Relaxed structures: Fm-3m TiN(100) on Pm-3m BaSnO3(100)

2 cells of TiN(100) on 1 of BaSnO3(100), with [010] along [010]; the film is strained by −2.6% and −2.6% in the plane and +1.1% along its normal. The learned potential PET-MAD placed the film on the substrate, for up to three pairs of terminations. DFT then relaxed up to 6 Å on each side of the interface, with the rest of the substrate held and the rest of the film rigid, and the same atoms of each slab alone.

The interface (5 Ba, 12 N, 15 O, 5 Sn and 12 Ti atoms), relaxed in r2SCAN+rVV10:
49
Lattice="4.1233 0 0 0 4.1233 0 0 0 44.8" pbc="T T F"
O 2.059 2.06 6.606
Ba 0.001 4.122 6.73
Sn 2.061 2.059 8.645
O 0 2.06 8.666
O 2.062 4.122 8.667
O 2.061 2.062 10.716
Ba 4.121 4.12 10.745
O 2.062 0 12.779
O 0 2.062 12.779
Sn 2.062 2.062 12.779
Ba 0 0 14.841
O 2.062 2.062 14.841
O 2.062 0 16.902
O 0 2.062 16.902
Sn 2.062 2.062 16.902
Ba 0 0 18.964
O 2.062 2.062 18.964
Sn 2.062 2.062 21.02
O 2.063 0.001 21.097
O 0.001 2.062 21.097
Ba 0.002 0.001 23.101
O 2.063 2.063 23.133
Sn 2.064 2.064 25.145
O 2.064 0.002 25.35
O 0.002 2.064 25.35
N 2.065 2.064 27.385
Ti 2.065 0.003 27.505
Ti 0.003 2.065 27.505
N 0.003 0.003 27.556
N 2.065 0.003 29.601
N 0.003 2.065 29.601
Ti 2.065 2.065 29.604
Ti 0.003 0.003 29.674
Ti 2.065 0.003 31.73
Ti 0.004 2.065 31.73
N 0.004 0.003 31.799
N 2.065 2.065 31.773
Ti 0.004 0.004 33.92
N 2.066 0.003 33.887
N 0.004 2.064 33.887
Ti 2.065 2.066 33.92
N 0.002 0.001 36.036
Ti 2.062 0.001 36.013
Ti 0.001 2.063 36.013
N 2.064 2.063 36.036
Ti 0.003 0.001 38.042
Ti 2.064 2.063 38.042
N 2.065 0.003 38.255
N 0.003 2.065 38.255

The strained slab of Fm-3m TiN(100) alone (12 N and 12 Ti atoms), relaxed in r2SCAN+rVV10:
24
Lattice="4.1233 0 0 0 4.1233 0 0 0 24" pbc="T T F"
N 0.005 0.005 6.601
N 2.067 2.067 6.601
Ti 2.067 0.005 6.781
Ti 0.005 2.067 6.781
Ti 0.005 0.006 8.849
N 2.067 0.006 8.765
N 0.005 2.067 8.765
Ti 2.067 2.067 8.849
Ti 2.067 0.006 10.895
Ti 0.006 2.067 10.895
N 0.006 0.006 10.972
N 2.067 2.067 10.972
Ti 0.006 0.006 13.086
N 2.068 0.005 13.053
N 0.007 2.067 13.053
Ti 2.067 2.068 13.086
N 0.004 0.004 15.201
Ti 2.065 0.004 15.178
Ti 0.003 2.065 15.178
N 2.066 2.065 15.201
Ti 0.005 0.004 17.207
Ti 2.067 2.065 17.207
N 2.067 0.006 17.42
N 0.005 2.067 17.42
